Relaxed surfaces of Co2BeSi (Fm-3m)

Miller indices refer to the conventional cell with roughly a = 5.3 Å. A slab's termination, or an adsorbate's site, needn't be the most stable one. Unless it was free, the lattice is the bulk crystal's, which may come from another functional.

A (110) slab (6 Be, 12 Co and 6 Si atoms), relaxed in r2SCAN:
24
Lattice="3.7714 0 0 0 5.2824 0 0 0 23.4485" pbc="T T F"
Si 1.886 0 6.973
Co 0 1.318 7.011
Co 0 3.965 7.012
Be 1.886 2.641 7.068
Be 0 0 8.841
Si 0 2.641 8.847
Co 1.886 1.312 8.943
Co 1.886 3.97 8.943
Si 1.886 0 10.803
Co 0 1.322 10.779
Be 1.886 2.641 10.793
Co 0 3.961 10.779
Si 0 2.641 12.646
Be 0 0 12.655
Co 1.886 1.32 12.669
Co 1.886 3.963 12.669
Co 0 1.329 14.506
Co 0 3.953 14.505
Si 1.886 0 14.602
Be 1.886 2.641 14.607
Be 0 0 16.381
Co 1.886 1.324 16.437
Co 1.886 3.958 16.437
Si 0 2.641 16.476

A (331) slab (18 Be, 36 Co and 18 Si atoms, net moment 2.9 μB), relaxed in r2SCAN:
72
Lattice="3.7714 0 0 0 16.2899 0 0 0 25.0268" pbc="T T F"
Be 1.886 2.127 7.284
Co 1.886 11.723 7.439
Co 0 3.46 7.468
Si 1.886 4.704 7.58
Si 0 13.06 7.586
Co 0 5.988 7.943
Co 1.886 14.217 8.02
Be 0 15.502 8.177
Be 1.886 7.232 8.254
Co 0 8.545 8.527
Co 1.886 0.38 8.672
Si 0 1.591 8.656
Si 1.886 9.803 8.781
Co 0 11.153 9.074
Co 1.886 2.961 9.228
Be 0 4.285 9.463
Be 1.886 12.482 9.512
Co 1.886 5.529 9.805
Co 0 13.717 9.814
Si 0 6.839 10.022
Si 1.886 14.982 10.137
Co 1.886 8.119 10.392
Co 0 16.273 10.438
Be 0 9.405 10.596
Be 1.886 1.244 10.719
Co 1.886 10.684 10.95
Co 0 2.528 10.97
Si 0 11.966 11.237
Si 1.886 3.819 11.318
Co 0 5.113 11.601
Co 1.886 13.259 11.635
Be 1.886 6.403 11.915
Be 0 14.564 11.923
Co 0 7.685 12.19
Co 1.886 15.829 12.271
Si 0 0.832 12.531
Si 1.886 8.959 12.496
Co 1.886 2.106 12.837
Co 0 10.252 12.756
Be 0 3.388 13.112
Be 1.886 11.517 13.104
Co 1.886 4.678 13.426
Co 0 12.822 13.392
Si 0 5.972 13.709
Si 1.886 14.115 13.789
Co 1.886 7.263 14.057
Co 0 15.397 14.077
Be 0 8.547 14.308
Be 1.886 0.386 14.431
Co 0 1.673 14.635
Co 1.886 9.809 14.589
Si 0 11.099 14.889
Si 1.886 2.952 15.004
Co 0 4.262 15.222
Co 1.886 12.365 15.212
Be 0 13.599 15.515
Be 1.886 5.506 15.564
Co 0 6.83 15.799
Co 1.886 14.928 15.953
Si 0 16.278 16.246
Si 1.886 8.2 16.371
Co 0 9.412 16.354
Co 1.886 1.246 16.5
Be 0 2.559 16.773
Be 1.886 10.58 16.85
Co 0 11.864 17.006
Co 1.886 3.804 17.084
Si 0 5.088 17.447
Si 1.886 13.021 17.441
Co 1.886 6.331 17.558
Co 0 14.359 17.588
Be 0 7.664 17.743

A (331) slab (18 Be, 36 Co and 18 Si atoms, net moment 1 μB), relaxed in r2SCAN:
72
Lattice="3.7714 0 0 0 16.2899 0 0 0 25.6383" pbc="T T F"
Co 1.886 0.53 7.128
Si 0 1.857 7.271
Co 1.886 3.048 7.649
Be 0 4.315 7.969
Be 1.886 12.293 8.185
Co 1.886 5.599 8.265
Co 0 13.705 8.327
Si 0 6.9 8.517
Si 1.886 14.937 8.505
Co 0 0.008 8.775
Co 1.886 8.161 8.893
Be 0 9.465 9.132
Be 1.886 1.333 9.185
Co 0 2.571 9.488
Co 1.886 10.645 9.593
Si 0 11.844 9.566
Si 1.886 3.882 9.743
Co 0 5.141 10.12
Co 1.886 13.232 10.105
Be 1.886 6.434 10.348
Be 0 14.547 10.343
Co 0 7.678 10.738
Co 1.886 15.825 10.651
Si 0 0.821 10.936
Si 1.886 8.939 11.027
Co 1.886 2.123 11.284
Co 0 10.242 11.358
Be 0 3.409 11.591
Be 1.886 11.521 11.64
Co 1.886 4.687 11.913
Co 0 12.805 11.869
Si 0 5.965 12.23
Si 1.886 14.095 12.199
Co 0 15.397 12.463
Co 1.886 7.242 12.557
Be 1.886 0.388 12.788
Be 0 8.53 12.851
Co 0 1.676 13.082
Co 1.886 9.811 13.175
Si 1.886 2.953 13.408
Si 0 11.113 13.44
Co 0 4.231 13.725
Co 1.886 12.403 13.77
Be 1.886 5.509 14.047
Be 0 13.687 13.999
Co 1.886 14.966 14.281
Co 0 6.795 14.354
Si 0 16.269 14.612
Si 1.886 8.097 14.702
Co 1.886 1.24 14.9
Co 0 9.383 14.988
Be 0 2.484 15.29
Be 1.886 10.661 15.296
Co 1.886 3.777 15.519
Co 0 11.976 15.533
Si 0 5.036 15.896
Co 0 14.563 16.045
Si 1.886 13.364 16.072
Co 1.886 6.347 16.15
Be 0 7.585 16.453
Be 1.886 15.743 16.507
Co 0 0.757 16.745
Co 1.886 8.91 16.863
Si 1.886 2.018 17.121
Si 0 10.271 17.133
Co 1.886 11.503 17.311
Co 0 3.32 17.373
Be 0 12.915 17.453
Be 1.886 4.603 17.669
Co 0 5.87 17.989
Si 1.886 7.061 18.367
Co 0 8.388 18.51

A (211) slab (10 Be, 20 Co and 10 Si atoms, net moment 1 μB), relaxed in r2SCAN:
40
Lattice="3.7714 0 0 0 9.2086 0 0 0 23.7555" pbc="T T F"
Co 1.886 2.111 7.04
Si 1.886 4.395 7.022
Co 1.886 6.666 7.122
Be 1.886 9.059 7.127
Be 0 2.997 7.979
Si 0 7.625 7.972
Co 0 0.707 8.067
Co 0 5.277 8.082
Si 1.886 1.427 9.184
Co 1.886 3.731 9.2
Be 1.886 6.019 9.206
Co 1.886 8.327 9.18
Si 0 4.532 10.229
Co 0 6.84 10.246
Be 0 9.138 10.201
Co 0 2.225 10.265
Co 1.886 0.678 11.343
Co 1.886 5.289 11.346
Si 1.886 7.587 11.339
Be 1.886 2.981 11.353
Si 0 1.474 12.416
Co 0 3.772 12.41
Be 0 6.08 12.402
Co 0 8.383 12.412
Co 1.886 2.221 13.51
Si 1.886 4.529 13.526
Co 1.886 6.836 13.491
Be 1.886 9.132 13.555
Be 0 3.043 14.55
Co 0 0.734 14.576
Co 0 5.33 14.556
Si 0 7.634 14.571
Co 1.886 3.784 15.674
Co 1.886 8.354 15.689
Si 1.886 1.437 15.783
Be 1.886 6.064 15.776
Be 0 0.002 16.629
Co 0 2.395 16.633
Si 0 4.666 16.734
Co 0 6.95 16.715

A (210) slab (10 Be, 20 Co and 10 Si atoms, net moment 0.5 μB), relaxed in r2SCAN with the first 16 atoms held:
40
Lattice="5.3336 0 0 2.6668 5.9174 0 0 0 25.328" pbc="T T F"
Co 4 5.294 10.581
Co 6.667 5.294 10.581
Be 2.667 3.514 11.176
Si 5.334 3.514 11.176
Co 1.333 1.734 11.771
Co 4 1.734 11.771
Si 2.667 5.872 12.366
Be 5.334 5.872 12.366
Co 4 4.092 12.962
Co 6.667 4.092 12.962
Si 2.667 2.312 13.557
Be 5.334 2.312 13.557
Co 1.333 0.532 14.152
Co 4 0.532 14.152
Be 2.667 4.67 14.747
Si 5.334 4.67 14.747
Co 4.035 4.222 7.022
Co 6.632 4.222 7.022
Si 5.334 2.391 7.595
Be 2.667 2.453 7.662
Co 1.352 0.595 8.107
Co 3.982 0.595 8.107
Si 2.667 4.732 8.785
Be 5.334 4.72 8.796
Co 1.333 2.943 9.424
Co 4 2.943 9.424
Si 2.667 1.141 9.912
Be 5.334 1.14 9.885
Co 1.338 2.9 15.328
Co 3.996 2.9 15.328
Be 2.667 1.104 15.94
Si 5.334 1.117 15.938
Co 3.995 5.201 16.544
Co 6.672 5.201 16.544
Si 2.667 3.463 17.212
Be 5.334 3.463 17.198
Co 1.339 1.706 17.644
Co 3.995 1.706 17.644
Be 5.334 0.06 18.112
Si 2.667 0.047 18.208

A (100) slab (8 Be, 16 Co and 8 Si atoms), relaxed in r2SCAN:
32
Lattice="5.3336 0 0 0 5.3336 0 0 0 24.5849" pbc="T T F"
Si 0 2.667 7.176
Be 2.667 2.667 7.237
Co 1.351 1.306 8.335
Co 3.983 1.306 8.335
Co 1.351 4.028 8.335
Co 3.983 4.028 8.335
Si 0 0 9.622
Be 2.667 0 9.624
Be 0 2.667 9.594
Si 2.667 2.667 9.61
Co 1.333 1.337 10.975
Co 4 1.337 10.975
Co 1.333 3.996 10.975
Co 4 3.996 10.975
Be 0 0 12.287
Si 2.667 0 12.287
Si 0 2.667 12.298
Be 2.667 2.667 12.298
Co 1.334 1.329 13.609
Co 4 1.329 13.609
Co 1.334 4.004 13.609
Co 4 4.004 13.609
Si 0 0 14.975
Be 2.667 0 14.991
Be 0 2.667 14.961
Si 2.667 2.667 14.963
Co 1.316 1.361 16.25
Co 4.017 1.361 16.25
Co 1.316 3.973 16.25
Co 4.017 3.973 16.25
Be 0 0 17.348
Si 2.667 0 17.409

A (221) slab (12 Be, 24 Co and 12 Si atoms, net moment 2.1 μB), relaxed in r2SCAN:
48
Lattice="3.7714 0 0 0 11.2178 0 0 0 24.6757" pbc="T T F"
Co 1.886 0.119 7.17
Si 0 1.438 7.446
Be 1.886 6.733 7.699
Co 1.886 2.538 8.004
Co 0 8.084 8.018
Be 0 3.797 8.284
Si 1.886 9.277 8.279
Co 0 10.606 8.717
Co 1.886 4.902 8.913
Si 0 6.101 9.01
Be 1.886 0.651 9.306
Co 0 1.847 9.735
Co 1.886 7.412 9.714
Be 0 8.691 10.086
Si 1.886 3.065 10.19
Co 1.886 9.92 10.531
Co 0 4.318 10.625
Be 1.886 5.549 11.049
Si 0 11.165 10.954
Co 0 6.793 11.412
Co 1.886 1.192 11.491
Be 0 2.458 11.92
Si 1.886 8.032 11.885
Co 0 9.292 12.28
Co 1.886 3.683 12.396
Si 0 4.943 12.791
Be 1.886 10.516 12.756
Co 0 0.564 13.185
Co 1.886 6.181 13.264
Be 0 7.426 13.626
Si 1.886 1.809 13.721
Co 0 3.054 14.145
Co 1.886 8.657 14.051
Si 0 9.909 14.486
Be 1.886 4.283 14.59
Co 1.886 11.127 14.941
Co 0 5.563 14.961
Be 0 1.105 15.37
Si 1.886 6.874 15.666
Co 0 8.073 15.762
Co 1.886 2.369 15.959
Si 0 3.698 16.396
Be 1.886 9.178 16.392
Co 1.886 4.89 16.658
Co 0 10.436 16.671
Be 0 6.242 16.977
Si 1.886 0.318 17.23
Co 0 1.638 17.505

A (310) slab (14 Be, 28 Co and 14 Si atoms), relaxed in r2SCAN:
56
Lattice="5.2824 0 0 0 8.4331 0 0 0 24.9831" pbc="T T F"
Co 1.331 1.848 6.991
Co 3.951 1.848 6.991
Si 0.001 5.836 7.075
Be 2.641 5.852 7.193
Si 2.641 0.108 7.786
Be 0 0.156 7.838
Co 1.334 4.205 7.831
Co 3.949 4.205 7.831
Co 1.325 6.836 8.642
Co 3.957 6.836 8.641
Si 0 2.545 8.714
Be 2.641 2.546 8.712
Be 0 5.072 9.464
Si 2.641 5.073 9.49
Co 1.325 0.855 9.568
Co 3.957 0.855 9.568
Co 1.321 3.398 10.4
Co 3.961 3.398 10.4
Si 0 7.603 10.375
Be 2.642 7.602 10.37
Be 0 1.699 11.221
Si 2.641 1.704 11.231
Co 1.322 5.908 11.21
Co 3.961 5.908 11.209
Si 0 4.225 12.077
Be 2.641 4.221 12.079
Co 1.323 8.431 12.071
Co 3.959 8.43 12.071
Co 1.318 2.533 12.912
Co 3.964 2.533 12.912
Be 0 6.742 12.904
Si 2.641 6.738 12.907
Si 0 0.826 13.752
Be 2.641 0.831 13.762
Co 1.319 5.055 13.774
Co 3.963 5.055 13.774
Be 0 3.361 14.613
Si 2.641 3.36 14.609
Co 1.32 7.565 14.583
Co 3.962 7.565 14.583
Co 1.316 1.675 15.415
Co 3.966 1.675 15.415
Si 0 5.89 15.493
Be 2.641 5.891 15.519
Co 1.317 4.127 16.341
Co 3.966 4.127 16.342
Be 0 8.417 16.271
Si 2.641 8.418 16.269
Be 2.641 2.374 17.145
Si 0 2.422 17.197
Co 1.307 6.758 17.152
Co 3.975 6.759 17.152
Be 0 5.111 17.79
Si 2.641 5.127 17.908
Co 1.31 0.682 17.992
Co 3.972 0.682 17.992

A (221) slab (12 Be, 24 Co and 12 Si atoms, net moment 1.4 μB), relaxed in r2SCAN with the first 20 atoms held:
48
Lattice="3.7714 0 0 0 11.2178 0 0 0 25.1196" pbc="T T F"
Si 1.886 4.341 10.562
Be 0 9.95 10.562
Co 0 5.585 11.006
Co 1.886 11.194 11.006
Si 0 1.22 11.45
Be 1.886 6.828 11.45
Co 1.886 2.463 11.894
Co 0 8.072 11.894
Be 0 3.707 12.338
Si 1.886 9.316 12.338
Co 1.886 4.951 12.782
Co 0 10.56 12.782
Be 1.886 0.586 13.226
Si 0 6.194 13.226
Co 0 1.829 13.67
Co 1.886 7.438 13.67
Si 1.886 3.073 14.114
Be 0 8.682 14.114
Co 0 4.317 14.558
Co 1.886 9.926 14.558
Be 0 0.095 7.273
Co 1.886 1.326 7.612
Si 0 2.573 7.854
Be 1.886 8.087 8.116
Co 1.886 3.789 8.383
Co 0 9.376 8.483
Si 1.886 10.546 8.598
Be 0 5.046 8.725
Co 0 0.63 9.294
Co 1.886 6.191 9.308
Si 0 7.382 9.454
Be 1.886 1.897 9.687
Co 0 3.098 10.148
Co 1.886 8.703 10.163
Be 1.886 5.551 14.995
Si 0 11.152 15.02
Co 1.886 1.197 15.408
Co 0 6.822 15.459
Be 0 2.397 15.854
Si 1.886 8.063 15.924
Co 1.886 3.651 16.348
Co 0 9.298 16.31
Si 0 4.92 16.766
Be 1.886 10.54 16.769
Co 1.886 6.109 17.141
Co 0 0.531 17.196
Si 1.886 1.688 17.687
Co 0 2.969 17.985
